Relaxed surfaces of BaAg2Au3 (Cmcm)

Miller indices refer to the conventional cell with roughly a = 11.0 Å, b = 9.6 Å, c = 5.6 Å. A slab's termination, or an adsorbate's site, needn't be the most stable one. Unless it was free, the lattice is the bulk crystal's, which may come from another functional.

A (110) slab (8 Ag, 12 Au and 4 Ba atoms), relaxed in RPBE with the first 12 atoms held:
24
Lattice="5.6966 0 0 0 7.3824 0 0 0 29.1621" pbc="T T F"
Ba 1.424 6.126 6.922
Ag 0.001 2.359 7.185
Ag 2.847 2.359 7.185
Au 4.272 0.103 8.142
Au 4.272 4.653 8.089
Au 1.424 3.775 9.268
Au 1.424 0.957 9.406
Ag 0 6.085 10.361
Ag 2.848 6.085 10.361
Ba 4.272 2.405 10.836
Au 1.424 4.135 12.088
Au 4.272 5.353 12.705
Ba 1.424 7.059 13.966
Ag 0 3.392 14.417
Ag 2.848 3.392 14.417
Au 4.272 1.184 15.504
Au 4.272 5.676 15.539
Au 1.424 1.967 16.571
Au 1.424 4.817 16.634
Ag 2.855 7.14 17.625
Ag 5.69 7.14 17.625
Ba 4.272 3.416 18.103
Au 1.424 5.773 19.669
Au 4.272 6.047 19.899

A (110) slab with O added as an adsorbate (16 Ag, 24 Au, 8 Ba and 1 O atoms), relaxed in RPBE with the first 24 atoms held:
49
Lattice="5.6966 7.3824 0 -5.6966 7.3824 0 0 0 29.1621" pbc="T T F"
Au -1.424 6.064 6.757
Au 4.272 6.064 6.757
Au -4.272 5.797 6.985
Au 1.424 5.797 6.985
Ba -1.424 3.442 8.569
Ba -1.424 10.824 8.569
Ag -2.842 7.162 9.029
Ag -0.006 7.162 9.029
Ag 2.855 7.162 9.029
Ag -0.006 14.544 9.029
Au 1.424 4.842 10.031
Au 1.424 12.224 10.031
Au 1.424 1.987 10.083
Au 1.424 9.369 10.083
Au -1.424 5.719 11.13
Au 4.272 5.719 11.13
Au -1.424 8.569 11.171
Au 4.272 8.569 11.171
Ag 0 3.403 12.23
Ag -2.848 10.786 12.23
Ag 0 10.786 12.23
Ag 2.848 10.786 12.23
Ba -4.272 7.084 12.705
Ba 1.424 7.084 12.705
Au -1.449 5.364 13.939
Au -1.399 12.747 13.939
Au 1.424 4.106 14.565
Au 1.424 11.538 14.573
Ba -1.433 2.452 15.801
Ba -1.415 9.834 15.801
Ag 0.005 6.076 16.247
Ag 2.843 6.076 16.247
Ag -2.836 6.081 16.303
Ag -0.012 13.464 16.303
Au -4.272 8.382 17.096
Au 1.424 8.362 17.16
Au 1.424 3.774 17.404
Au 1.424 11.235 17.412
Au -1.387 7.486 18.403
Au 4.236 7.486 18.403
Au -1.371 4.64 18.54
Au -1.477 12.022 18.54
Ag 0.005 9.738 19.358
Ag 2.843 9.738 19.358
Ag -0.056 2.378 19.557
Ag -2.792 9.76 19.557
Ba 1.424 6.171 19.704
Ba -4.272 6.447 20.033
O -4.272 8.637 20.739

A (110) slab with O added as an adsorbate (16 Ag, 24 Au, 8 Ba and 1 O atoms), relaxed in RPBE with the first 24 atoms held:
49
Lattice="5.6966 7.3824 0 -5.6966 7.3824 0 0 0 29.1621" pbc="T T F"
Au -1.424 6.064 6.757
Au 4.272 6.064 6.757
Au -4.272 5.797 6.985
Au 1.424 5.797 6.985
Ba -1.424 3.442 8.569
Ba -1.424 10.824 8.569
Ag -2.842 7.162 9.029
Ag -0.006 7.162 9.029
Ag 2.855 7.162 9.029
Ag -0.006 14.544 9.029
Au 1.424 4.842 10.031
Au 1.424 12.224 10.031
Au 1.424 1.987 10.083
Au 1.424 9.369 10.083
Au -1.424 5.719 11.13
Au 4.272 5.719 11.13
Au -1.424 8.569 11.171
Au 4.272 8.569 11.171
Ag 0 3.403 12.23
Ag -2.848 10.786 12.23
Ag 0 10.786 12.23
Ag 2.848 10.786 12.23
Ba -4.272 7.084 12.705
Ba 1.424 7.084 12.705
Au -1.424 5.397 13.948
Au -1.424 12.698 13.928
Au 1.425 4.143 14.574
Au 1.423 11.526 14.574
Ba -1.424 2.519 15.818
Ba -1.424 9.712 15.796
Ag 2.83 6.13 16.202
Ag 0.018 13.512 16.202
Ag -2.846 6.098 16.309
Ag -0.002 6.098 16.309
Au 1.47 3.856 17.421
Au -4.285 8.294 17.361
Au 1.437 8.294 17.361
Au 1.378 11.238 17.421
Au 4.272 7.617 18.192
Au -1.424 11.955 18.219
Au -1.424 4.702 18.514
Au -1.424 7.482 18.468
Ag -0.011 2.425 19.38
Ag -2.833 9.731 19.392
Ag -0.015 9.731 19.392
Ag 2.86 9.808 19.38
Ba 2.164 6.111 20.404
Ba 0.684 13.493 20.404
O 4.272 6.092 21.215

A (110) slab with OH added as an adsorbate (16 Ag, 24 Au, 8 Ba, 1 H and 1 O atoms), relaxed in RPBE with the first 24 atoms held:
50
Lattice="5.6966 7.3824 0 -5.6966 7.3824 0 0 0 29.1621" pbc="T T F"
Au -1.424 6.064 6.757
Au 4.272 6.064 6.757
Au -4.272 5.797 6.985
Au 1.424 5.797 6.985
Ba -1.424 3.442 8.569
Ba -1.424 10.824 8.569
Ag -2.842 7.162 9.029
Ag -0.006 7.162 9.029
Ag 2.855 7.162 9.029
Ag -0.006 14.544 9.029
Au 1.424 4.842 10.031
Au 1.424 12.224 10.031
Au 1.424 1.987 10.083
Au 1.424 9.369 10.083
Au -1.424 5.719 11.13
Au 4.272 5.719 11.13
Au -1.424 8.569 11.171
Au 4.272 8.569 11.171
Ag 0 3.403 12.23
Ag -2.848 10.786 12.23
Ag 0 10.786 12.23
Ag 2.848 10.786 12.23
Ba -4.272 7.084 12.705
Ba 1.424 7.084 12.705
Au -1.424 12.697 13.926
Au -1.424 5.44 13.96
Au 1.427 4.11 14.574
Au 1.421 11.492 14.574
Ba -1.424 2.534 15.772
Ba -1.424 9.66 15.751
Ag 2.829 6.088 16.209
Ag 0.019 13.47 16.209
Ag -2.841 6.064 16.352
Ag -0.007 6.064 16.352
Au -4.299 8.316 17.272
Au 1.451 8.316 17.272
Au 1.464 3.796 17.403
Au 1.384 11.178 17.403
Au 4.272 7.612 18.181
Au -1.424 11.882 18.204
Au -1.424 4.672 18.593
Au -1.424 7.429 18.567
Ag -0.003 2.388 19.414
Ag -2.847 9.683 19.414
Ag -0.001 9.683 19.414
Ag 2.851 9.77 19.414
Ba 1.989 6.106 20.03
Ba 0.859 13.488 20.03
O 4.272 5.888 21.302
H -1.424 12.503 21.9

A (110) slab with OH added as an adsorbate (16 Ag, 24 Au, 8 Ba, 1 H and 1 O atoms), relaxed in RPBE with the first 24 atoms held:
50
Lattice="5.6966 7.3824 0 -5.6966 7.3824 0 0 0 29.1621" pbc="T T F"
Au -1.424 6.064 6.757
Au 4.272 6.064 6.757
Au -4.272 5.797 6.985
Au 1.424 5.797 6.985
Ba -1.424 3.442 8.569
Ba -1.424 10.824 8.569
Ag -2.842 7.162 9.029
Ag -0.006 7.162 9.029
Ag 2.855 7.162 9.029
Ag -0.006 14.544 9.029
Au 1.424 4.842 10.031
Au 1.424 12.224 10.031
Au 1.424 1.987 10.083
Au 1.424 9.369 10.083
Au -1.424 5.719 11.13
Au 4.272 5.719 11.13
Au -1.424 8.569 11.171
Au 4.272 8.569 11.171
Ag 0 3.403 12.23
Ag -2.848 10.786 12.23
Ag 0 10.786 12.23
Ag 2.848 10.786 12.23
Ba -4.272 7.084 12.705
Ba 1.424 7.084 12.705
Au -1.417 5.359 13.944
Au -1.429 12.74 13.944
Au 1.425 4.114 14.575
Au 1.425 11.499 14.56
Ba -1.435 2.419 15.811
Ba -1.411 9.798 15.811
Ag -2.841 6.081 16.276
Ag 0.005 6.086 16.274
Ag 2.846 6.086 16.273
Ag -0.004 13.464 16.275
Au -4.271 8.358 17.154
Au 1.426 8.288 17.326
Au 1.427 3.822 17.401
Au 1.425 11.158 17.356
Au -1.385 4.662 18.507
Au -1.367 7.471 18.469
Au 4.218 7.472 18.466
Au -1.461 12.044 18.504
Ag -0.007 2.315 19.35
Ag -2.839 9.697 19.35
Ag -0.013 9.779 19.387
Ag 2.864 9.779 19.387
Ba -4.271 6.148 19.703
Ba 1.426 6.082 20.29
O 1.454 6.029 22.552
H 1.467 6.004 23.518

A (110) slab with OH added as an adsorbate (16 Ag, 24 Au, 8 Ba, 1 H and 1 O atoms), relaxed in RPBE with the first 24 atoms held:
50
Lattice="5.6966 7.3824 0 -5.6966 7.3824 0 0 0 29.1621" pbc="T T F"
Au -1.424 6.064 6.757
Au 4.272 6.064 6.757
Au -4.272 5.797 6.985
Au 1.424 5.797 6.985
Ba -1.424 3.442 8.569
Ba -1.424 10.824 8.569
Ag -2.842 7.162 9.029
Ag -0.006 7.162 9.029
Ag 2.855 7.162 9.029
Ag -0.006 14.544 9.029
Au 1.424 4.842 10.031
Au 1.424 12.224 10.031
Au 1.424 1.987 10.083
Au 1.424 9.369 10.083
Au -1.424 5.719 11.13
Au 4.272 5.719 11.13
Au -1.424 8.569 11.171
Au 4.272 8.569 11.171
Ag 0 3.403 12.23
Ag -2.848 10.786 12.23
Ag 0 10.786 12.23
Ag 2.848 10.786 12.23
Ba -4.272 7.084 12.705
Ba 1.424 7.084 12.705
Au -1.432 5.365 13.939
Au -1.417 12.747 13.939
Au 1.423 4.087 14.578
Au 1.423 11.516 14.569
Ba -1.418 2.444 15.815
Ba -1.432 9.826 15.815
Ag 0.002 6.044 16.272
Ag 2.842 6.044 16.27
Ag -2.843 6.059 16.294
Ag -0.008 13.442 16.294
Au -4.273 8.323 17.218
Au 1.423 8.345 17.158
Au 1.423 3.761 17.413
Au 1.423 11.189 17.402
Au -1.416 7.475 18.408
Au 4.257 7.476 18.405
Au -1.419 4.647 18.573
Au -1.436 12.029 18.57
Ag -0.033 2.334 19.448
Ag -2.82 9.717 19.449
Ag 0.003 9.713 19.387
Ag 2.841 9.713 19.389
Ba 1.421 6.178 19.692
Ba -4.277 6.279 19.94
O -4.279 8.336 21.245
H -4.277 8.881 22.044

A (110) slab with OH added as an adsorbate (16 Ag, 24 Au, 8 Ba, 1 H and 1 O atoms), relaxed in RPBE with the first 24 atoms held:
50
Lattice="5.6966 7.3824 0 -5.6966 7.3824 0 0 0 29.1621" pbc="T T F"
Ba -4.272 6.126 6.922
Ba 1.424 6.126 6.922
Ag 0.001 2.359 7.185
Ag -2.85 9.742 7.185
Ag 0.001 9.742 7.185
Ag 2.847 9.742 7.185
Au -1.424 4.653 8.089
Au -1.424 7.486 8.142
Au 4.272 7.486 8.142
Au -1.424 12.035 8.089
Au 1.424 3.775 9.268
Au 1.424 11.158 9.268
Au -4.272 8.339 9.406
Au 1.424 8.339 9.406
Ag -2.848 6.085 10.361
Ag 0 6.085 10.361
Ag 2.848 6.085 10.361
Ag 0 13.467 10.361
Ba -1.424 2.405 10.836
Ba -1.424 9.787 10.836
Au 1.424 4.135 12.088
Au 1.424 11.518 12.088
Au -1.424 5.353 12.705
Au -1.424 12.735 12.705
Ba 1.424 7.12 13.913
Ba -4.272 6.998 13.954
Ag -0.02 3.382 14.363
Ag -2.828 10.764 14.363
Ag -0.007 10.77 14.405
Ag 2.856 10.77 14.405
Au -1.444 8.563 15.471
Au 4.292 8.563 15.471
Au -1.409 5.617 15.609
Au 4.257 5.617 15.609
Au 1.424 1.921 16.375
Au 1.424 4.933 16.387
Au 1.424 9.379 16.489
Au 1.424 12.196 16.573
Ag -2.855 7.063 17.592
Ag 0.004 7.155 17.569
Ag 2.844 7.155 17.569
Ag 0.007 14.446 17.592
Ba -0.816 3.313 18.548
Ba -2.033 10.695 18.548
O 1.424 3.963 19.526
H 1.424 4.873 19.875
Au -4.272 7.728 19.943
Au 1.424 7.843 19.917
Au -1.42 7.703 19.992
Au 4.269 7.703 19.992

A (110) slab (16 Ag, 24 Au and 8 Ba atoms), relaxed in RPBE with the first 24 atoms held:
48
Lattice="5.6966 7.3824 0 -5.6966 7.3824 0 0 0 29.1621" pbc="T T F"
Au -1.424 6.064 6.757
Au 4.272 6.064 6.757
Au -4.272 5.797 6.985
Au 1.424 5.797 6.985
Ba -1.424 3.442 8.569
Ba -1.424 10.824 8.569
Ag -2.842 7.162 9.029
Ag -0.006 7.162 9.029
Ag 2.855 7.162 9.029
Ag -0.006 14.544 9.029
Au 1.424 4.842 10.031
Au 1.424 12.224 10.031
Au 1.424 1.987 10.083
Au 1.424 9.369 10.083
Au -1.424 5.719 11.13
Au 4.272 5.719 11.13
Au -1.424 8.569 11.171
Au 4.272 8.569 11.171
Ag 0 3.403 12.23
Ag -2.848 10.786 12.23
Ag 0 10.786 12.23
Ag 2.848 10.786 12.23
Ba -4.272 7.084 12.705
Ba 1.424 7.084 12.705
Au -1.424 5.365 13.956
Au -1.424 12.74 13.954
Au 1.424 4.104 14.579
Au 1.424 11.487 14.579
Ba -1.424 2.416 15.806
Ba -1.424 9.786 15.805
Ag -2.843 6.052 16.309
Ag -0.006 6.052 16.309
Ag 2.852 6.055 16.301
Ag -0.004 13.437 16.301
Au -4.275 8.31 17.256
Au 1.426 8.31 17.256
Au 1.425 3.75 17.397
Au 1.423 11.133 17.397
Au -1.424 7.455 18.514
Au 4.272 7.461 18.501
Au -1.424 4.63 18.576
Au -1.424 12.009 18.568
Ag -0.001 2.329 19.455
Ag -2.847 9.708 19.455
Ag -0.001 9.708 19.455
Ag 2.85 9.712 19.455
Ba -4.281 6.101 19.745
Ba 1.433 6.101 19.745

A (110) slab with H added as an adsorbate (16 Ag, 24 Au, 8 Ba and 1 H atoms), relaxed in RPBE with the first 24 atoms held:
49
Lattice="5.6966 7.3824 0 -5.6966 7.3824 0 0 0 29.1621" pbc="T T F"
Au -1.424 6.064 6.757
Au 4.272 6.064 6.757
Au -4.272 5.797 6.985
Au 1.424 5.797 6.985
Ba -1.424 3.442 8.569
Ba -1.424 10.824 8.569
Ag -2.842 7.162 9.029
Ag -0.006 7.162 9.029
Ag 2.855 7.162 9.029
Ag -0.006 14.544 9.029
Au 1.424 4.842 10.031
Au 1.424 12.224 10.031
Au 1.424 1.987 10.083
Au 1.424 9.369 10.083
Au -1.424 5.719 11.13
Au 4.272 5.719 11.13
Au -1.424 8.569 11.171
Au 4.272 8.569 11.171
Ag 0 3.403 12.23
Ag -2.848 10.786 12.23
Ag 0 10.786 12.23
Ag 2.848 10.786 12.23
Ba -4.272 7.084 12.705
Ba 1.424 7.084 12.705
Au -1.431 5.375 13.943
Au -1.417 12.757 13.943
Au 1.424 4.108 14.567
Au 1.424 11.513 14.574
Ba -1.438 2.451 15.804
Ba -1.411 9.834 15.804
Ag -2.833 6.066 16.302
Ag -0.001 6.065 16.28
Ag 2.849 6.065 16.28
Ag -0.015 13.449 16.302
Au -4.272 8.374 17.103
Au 1.424 8.335 17.226
Au 1.424 3.778 17.405
Au 1.424 11.19 17.408
Au -1.405 7.489 18.452
Au 4.254 7.489 18.452
Au -1.368 4.635 18.579
Au -1.48 12.017 18.579
Ag -0.012 9.746 19.416
Ag 2.861 9.746 19.416
Ag 0.002 2.33 19.578
Ag -2.85 9.712 19.578
Ba 1.424 6.153 19.741
Ba -4.272 6.274 19.709
H -4.272 9.082 20.643

A (110) slab with H added as an adsorbate (16 Ag, 24 Au, 8 Ba and 1 H atoms), relaxed in RPBE with the first 24 atoms held:
49
Lattice="5.6966 7.3824 0 -5.6966 7.3824 0 0 0 29.1621" pbc="T T F"
Ba -4.272 6.126 6.922
Ba 1.424 6.126 6.922
Ag 0.001 2.359 7.185
Ag -2.85 9.742 7.185
Ag 0.001 9.742 7.185
Ag 2.847 9.742 7.185
Au -1.424 4.653 8.089
Au -1.424 7.486 8.142
Au 4.272 7.486 8.142
Au -1.424 12.035 8.089
Au 1.424 3.775 9.268
Au 1.424 11.158 9.268
Au -4.272 8.339 9.406
Au 1.424 8.339 9.406
Ag -2.848 6.085 10.361
Ag 0 6.085 10.361
Ag 2.848 6.085 10.361
Ag 0 13.467 10.361
Ba -1.424 2.405 10.836
Ba -1.424 9.787 10.836
Au 1.424 4.135 12.088
Au 1.424 11.518 12.088
Au -1.424 5.353 12.705
Au -1.424 12.735 12.705
Ba -4.273 7.084 13.924
Ba 1.432 7.056 13.984
Ag -0.002 3.408 14.419
Ag -2.846 10.784 14.418
Ag -0.003 10.763 14.403
Ag 2.85 10.757 14.412
Au -1.449 5.693 15.518
Au 4.285 5.691 15.545
Au -1.422 8.56 15.468
Au 4.286 8.562 15.508
Au 1.399 1.981 16.563
Au 1.441 4.825 16.64
Au 1.419 9.36 16.591
Au 1.414 12.223 16.568
Ag -0.012 7.132 17.615
Ag -2.862 7.158 17.581
Ag 2.841 7.137 17.656
Ag -0.028 14.526 17.657
Ba -1.438 3.456 18.098
Ba -1.416 10.784 18.083
Au -4.254 5.906 19.722
Au 1.28 5.811 19.779
Au -1.481 6.11 19.871
Au 4.396 5.99 19.985
H 2.8 5.509 20.617

A (110) slab with H added as an adsorbate (16 Ag, 24 Au, 8 Ba and 1 H atoms), relaxed in RPBE with the first 24 atoms held:
49
Lattice="5.6966 7.3824 0 -5.6966 7.3824 0 0 0 29.1621" pbc="T T F"
Ba -4.272 6.126 6.922
Ba 1.424 6.126 6.922
Ag 0.001 2.359 7.185
Ag -2.85 9.742 7.185
Ag 0.001 9.742 7.185
Ag 2.847 9.742 7.185
Au -1.424 4.653 8.089
Au -1.424 7.486 8.142
Au 4.272 7.486 8.142
Au -1.424 12.035 8.089
Au 1.424 3.775 9.268
Au 1.424 11.158 9.268
Au -4.272 8.339 9.406
Au 1.424 8.339 9.406
Ag -2.848 6.085 10.361
Ag 0 6.085 10.361
Ag 2.848 6.085 10.361
Ag 0 13.467 10.361
Ba -1.424 2.405 10.836
Ba -1.424 9.787 10.836
Au 1.424 4.135 12.088
Au 1.424 11.518 12.088
Au -1.424 5.353 12.705
Au -1.424 12.735 12.705
Ba 1.424 7.11 13.946
Ba -4.272 7.054 13.994
Ag -0.01 3.391 14.395
Ag -2.838 10.773 14.395
Ag 0.006 10.81 14.444
Ag 2.842 10.81 14.444
Au -1.393 5.707 15.536
Au 4.241 5.707 15.536
Au -1.399 8.591 15.52
Au 4.247 8.591 15.52
Au 1.424 1.976 16.512
Au 1.424 4.85 16.534
Au 1.424 9.366 16.58
Au 1.424 12.193 16.67
Ag -2.845 7.155 17.583
Ag -0.003 14.538 17.583
Ag 0.025 7.155 17.683
Ag 2.824 7.155 17.683
Ba -1.351 3.446 18.2
Ba -1.498 10.829 18.2
Au 1.424 5.308 19.448
Au -4.272 5.689 19.589
Au -1.483 6.192 19.876
Au 4.331 6.192 19.876
H 1.424 3.876 20.245

A (110) slab with CO added as an adsorbate (16 Ag, 24 Au, 8 Ba, 1 C and 1 O atoms), relaxed in RPBE with the first 24 atoms held:
50
Lattice="5.6966 7.3824 0 -5.6966 7.3824 0 0 0 29.1621" pbc="T T F"
Ba -4.272 6.126 6.922
Ba 1.424 6.126 6.922
Ag 0.001 2.359 7.185
Ag -2.85 9.742 7.185
Ag 0.001 9.742 7.185
Ag 2.847 9.742 7.185
Au -1.424 4.653 8.089
Au -1.424 7.486 8.142
Au 4.272 7.486 8.142
Au -1.424 12.035 8.089
Au 1.424 3.775 9.268
Au 1.424 11.158 9.268
Au -4.272 8.339 9.406
Au 1.424 8.339 9.406
Ag -2.848 6.085 10.361
Ag 0 6.085 10.361
Ag 2.848 6.085 10.361
Ag 0 13.467 10.361
Ba -1.424 2.405 10.836
Ba -1.424 9.787 10.836
Au 1.424 4.135 12.088
Au 1.424 11.518 12.088
Au -1.424 5.353 12.705
Au -1.424 12.735 12.705
Ba -4.268 7.095 13.917
Ba 1.413 7.052 13.973
Ag 0.003 3.423 14.44
Ag -2.854 10.808 14.432
Ag -0.007 10.751 14.399
Ag 2.852 10.758 14.395
Au 4.279 8.553 15.437
Au -1.453 5.694 15.536
Au 4.299 5.69 15.52
Au -1.454 8.561 15.487
Au 1.452 1.968 16.569
Au 1.423 9.37 16.572
Au 1.421 12.233 16.555
Au 1.412 4.797 16.721
Ag -0.009 7.151 17.613
Ag 2.846 7.152 17.593
Ag 0.001 14.542 17.569
Ag -2.824 7.124 17.674
Ba -1.468 3.379 18.046
Ba -1.397 10.816 18.087
Au 1.571 5.639 19.623
Au -4.341 5.893 19.72
Au 4.321 6.093 19.859
Au -1.636 5.972 20.078
C 0.131 5.377 21.152
O 0.228 5.049 22.279

A (110) slab with CO added as an adsorbate (16 Ag, 24 Au, 8 Ba, 1 C and 1 O atoms), relaxed in RPBE with the first 24 atoms held:
50
Lattice="5.6966 7.3824 0 -5.6966 7.3824 0 0 0 29.1621" pbc="T T F"
Au -1.424 6.064 6.757
Au 4.272 6.064 6.757
Au -4.272 5.797 6.985
Au 1.424 5.797 6.985
Ba -1.424 3.442 8.569
Ba -1.424 10.824 8.569
Ag -2.842 7.162 9.029
Ag -0.006 7.162 9.029
Ag 2.855 7.162 9.029
Ag -0.006 14.544 9.029
Au 1.424 4.842 10.031
Au 1.424 12.224 10.031
Au 1.424 1.987 10.083
Au 1.424 9.369 10.083
Au -1.424 5.719 11.13
Au 4.272 5.719 11.13
Au -1.424 8.569 11.171
Au 4.272 8.569 11.171
Ag 0 3.403 12.23
Ag -2.848 10.786 12.23
Ag 0 10.786 12.23
Ag 2.848 10.786 12.23
Ba -4.272 7.084 12.705
Ba 1.424 7.084 12.705
Au -1.427 5.367 13.945
Au -1.434 12.747 13.948
Au 1.425 4.076 14.586
Au 1.427 11.502 14.563
Ba -1.412 2.401 15.777
Ba -1.446 9.805 15.806
Ag 2.858 6.044 16.31
Ag -2.843 6.101 16.282
Ag 0.001 6.073 16.266
Ag 0 13.457 16.272
Au 1.432 8.331 17.186
Au -4.309 8.319 17.293
Au 1.375 3.769 17.407
Au 1.443 11.156 17.36
Au -1.389 4.628 18.502
Au -1.396 7.455 18.492
Au 4.361 7.505 18.501
Au -1.39 12.053 18.553
Ag -2.79 9.728 19.352
Ag 0.03 9.724 19.414
Ag 2.868 9.719 19.389
Ag 0.028 2.387 19.607
Ba -4.222 6.064 19.732
Ba 1.46 6.142 19.75
C 0.48 3.142 21.647
O 0.76 4.187 22.101

A (110) slab (8 Ag, 12 Au and 4 Ba atoms), relaxed in r2SCAN with the first 8 atoms held:
24
Lattice="5.5453 0 0 0 7.2045 0 0 0 28.9022" pbc="T T F"
Au 1.386 1.952 12.326
Au 1.386 4.747 12.254
Ag 0 6.992 13.363
Ag 2.773 6.992 13.363
Ba 4.159 3.346 13.873
Au 1.386 5.077 15.029
Au 4.159 6.278 15.654
Ba 1.386 0.805 16.81
Au 1.386 4.376 8.03
Au 4.159 4.685 8.27
Ba 1.386 7.001 9.702
Ag 0.007 3.297 10.227
Ag 2.766 3.297 10.227
Au 4.159 5.564 11.218
Au 4.159 1.15 11.261
Ag 0.008 4.379 17.329
Ag 2.765 4.379 17.329
Au 4.159 2.189 18.295
Au 4.159 6.62 18.42
Au 1.386 3.012 19.486
Au 1.386 5.796 19.511
Ag 2.774 0.816 20.442
Ag 5.544 0.816 20.442
Ba 4.159 4.353 20.779

A (110) slab (8 Ag, 12 Au and 4 Ba atoms), relaxed in r2SCAN:
24
Lattice="5.5453 0 0 0 7.2045 0 0 0 29.4344" pbc="T T F"
Au 4.159 5.224 7.95
Ba 1.386 6.936 9.047
Ag 0.002 3.369 9.585
Ag 2.77 3.369 9.585
Au 4.159 1.177 10.596
Au 4.159 5.576 10.742
Au 1.386 1.955 11.623
Au 1.386 4.8 11.602
Ag 0.004 7.034 12.767
Ag 2.769 7.034 12.767
Ba 4.159 3.355 13.282
Au 1.386 5.05 14.382
Au 4.159 6.306 15.052
Ba 1.386 0.796 16.152
Ag 2.776 4.322 16.667
Ag 5.542 4.322 16.667
Au 4.159 2.196 17.811
Au 4.159 6.556 17.832
Au 1.386 5.779 18.692
Au 1.386 2.974 18.838
Ag 2.775 0.782 19.85
Ag 5.543 0.782 19.85
Ba 4.159 4.42 20.388
Au 1.386 6.132 21.485

A (100) slab (8 Ag, 12 Au and 4 Ba atoms), relaxed in r2SCAN with the first 12 atoms held:
24
Lattice="5.5453 0 0 0 9.4264 0 0 0 24.6317" pbc="T T F"
Au 4.159 0.63 11.283
Ba 1.386 2.771 11.283
Ba 4.159 6.655 11.283
Au 1.386 8.796 11.283
Au 4.159 2.513 13.349
Au 1.386 6.913 13.349
Ag 0 0 13.707
Ag 2.773 0 13.707
Ag 0 4.713 14.307
Ag 2.773 4.713 14.307
Au 1.386 2.2 14.666
Au 4.159 7.226 14.666
Au 1.386 2.323 8.2
Au 4.159 7.104 8.2
Ag 0 4.713 8.448
Ag 2.773 4.713 8.448
Ag 0 0 8.862
Ag 2.773 0 8.862
Au 4.159 2.417 8.952
Au 1.386 7.01 8.952
Ba 4.159 2.158 16.528
Ba 1.386 7.268 16.528
Au 1.386 4.058 16.847
Au 4.159 5.368 16.847

A (310) slab (16 Ag, 24 Au and 8 Ba atoms), relaxed in r2SCAN:
48
Lattice="5.5453 0 0 0 15.1532 0 0 0 28.2238" pbc="T T F"
Ag 2.776 2.873 8.218
Ag 5.542 2.873 8.218
Au 1.386 5.198 8.325
Ba 1.386 10.841 8.314
Au 1.386 0.454 8.671
Au 4.159 8.811 8.77
Au 1.386 7.745 9.19
Au 4.159 0.821 9.313
Ba 4.159 5.76 10.029
Au 4.159 11.316 10.122
Ag 0 13.707 10.177
Ag 2.773 13.707 10.177
Ag 0.007 9.142 11.335
Ag 2.766 9.142 11.335
Ba 1.386 2.114 11.429
Au 1.386 11.542 11.472
Au 1.386 6.651 11.838
Au 4.159 0.138 12.11
Au 1.386 14.086 12.636
Au 4.159 7.421 12.967
Au 4.159 2.608 13.413
Ba 4.159 12.126 13.462
Ag 0.005 4.99 13.584
Ag 2.768 4.99 13.584
Ag 2.778 0.409 14.64
Ag 5.54 0.409 14.64
Au 1.386 2.791 14.811
Ba 1.386 8.426 14.761
Au 1.386 13.131 15.256
Au 4.159 6.467 15.588
Au 1.386 5.261 16.114
Au 4.159 13.901 16.386
Ba 4.159 3.285 16.795
Au 4.159 9.01 16.752
Ag 2.78 11.41 16.889
Ag 5.538 11.41 16.889
Ag 0 6.845 18.047
Ag 2.773 6.845 18.047
Au 1.386 9.236 18.102
Ba 1.386 14.792 18.195
Au 1.386 4.578 18.911
Au 4.159 12.807 19.034
Au 1.386 11.741 19.454
Au 4.159 4.945 19.553
Au 4.159 0.201 19.899
Ba 4.159 9.712 19.91
Ag 0.004 2.526 20.005
Ag 2.769 2.526 20.005

A (311) slab (16 Ag, 24 Au and 8 Ba atoms), relaxed in r2SCAN:
48
Lattice="9.0915 0 0 -1.5045 10.8326 0 0 0 26.4003" pbc="T T F"
Au 8.207 2.603 8.055
Ag 2.638 10.108 8.296
Ag 3.232 4.647 8.505
Au 2.661 7.467 8.629
Au 3.557 1.869 8.786
Ba -0.438 5.812 8.886
Au 5.812 3.76 9.022
Au 5.154 9.03 9.114
Ba -0.831 10.756 9.103
Ag 6.162 0.957 9.198
Au 1.308 3.158 9.761
Ag 5.004 6.309 9.805
Ag 7.712 2.626 10.874
Au 2.347 5.833 10.883
Ag 6.649 8.016 11.248
Au 5.923 10.792 11.485
Au 6.89 5.154 11.631
Ba 2.889 9.186 11.617
Ba 4.09 3.122 11.894
Au 0.114 7.178 11.917
Au 1.044 1.501 11.99
Ag 0.362 4.305 12.232
Au 4.679 6.499 12.665
Ag -0.758 9.682 12.685
Ag 2.047 5.953 13.715
Au 5.701 9.136 13.735
Ag 2.431 0.497 14.168
Au 1.749 3.302 14.41
Ba 7.795 1.68 14.507
Au 1.174 8.457 14.484
Ba 7.491 6.45 14.783
Au 3.49 10.481 14.77
Au 4.457 4.844 14.915
Ag 3.731 7.619 15.153
Ag 4.173 2.176 15.526
Au -1.058 9.802 15.517
Au 1.485 1.645 16.639
Ag 5.376 9.327 16.595
Ag 5.722 3.846 17.202
Ba 2.12 4.879 17.297
Au 5.227 6.605 17.286
Au 6.073 1.042 17.378
Ba 1.727 9.823 17.514
Au 8.327 2.934 17.615
Au 7.719 8.169 17.771
Ag 8.652 0.156 17.895
Ag 7.742 5.527 18.104
Au 3.678 2.2 18.345

A (130) slab (16 Ag, 24 Au and 8 Ba atoms), relaxed in r2SCAN:
48
Lattice="5.5453 0 0 0 17.0127 0 0 0 27.2108" pbc="T T F"
Ag 2.781 0.314 8.504
Ag 5.537 0.314 8.504
Au 4.159 2.75 8.637
Au 1.386 7.235 8.914
Au 1.386 10.152 9.203
Au 4.159 11.686 9.182
Au 1.386 2.526 9.402
Ba 4.159 8.465 9.382
Ba 1.386 13.771 9.502
Ag 0.001 4.951 9.684
Ag 2.772 4.951 9.684
Au 4.159 15.733 10.272
Au 1.386 16.995 10.944
Ag 0.015 10.87 11.565
Ag 2.758 10.87 11.565
Au 4.159 13.317 11.573
Ba 4.159 1.861 11.686
Au 1.386 3.809 11.974
Au 4.159 5.271 12.051
Ba 1.386 7.251 12.424
Au 1.386 13.019 12.76
Ag 2.776 15.507 12.839
Ag 5.542 15.507 12.839
Au 4.159 9.077 13.109
Au 1.386 10.572 14.102
Ag 0.003 4.143 14.372
Ag 2.77 4.143 14.372
Au 4.159 6.631 14.45
Ba 4.159 12.398 14.787
Au 1.386 14.378 15.16
Au 4.159 15.84 15.237
Ba 1.386 0.776 15.524
Au 1.386 6.333 15.638
Ag 2.787 8.779 15.646
Ag 5.531 8.779 15.646
Au 4.159 2.654 16.267
Au 1.386 3.917 16.939
Ag 2.774 14.699 17.527
Ag 5.544 14.699 17.527
Ba 4.159 5.878 17.708
Au 4.159 0.111 17.809
Ba 1.386 11.185 17.829
Au 1.386 7.964 18.029
Au 4.159 9.498 18.008
Au 4.159 12.415 18.297
Au 1.386 16.9 18.574
Ag 0.008 2.323 18.707
Ag 2.765 2.323 18.707
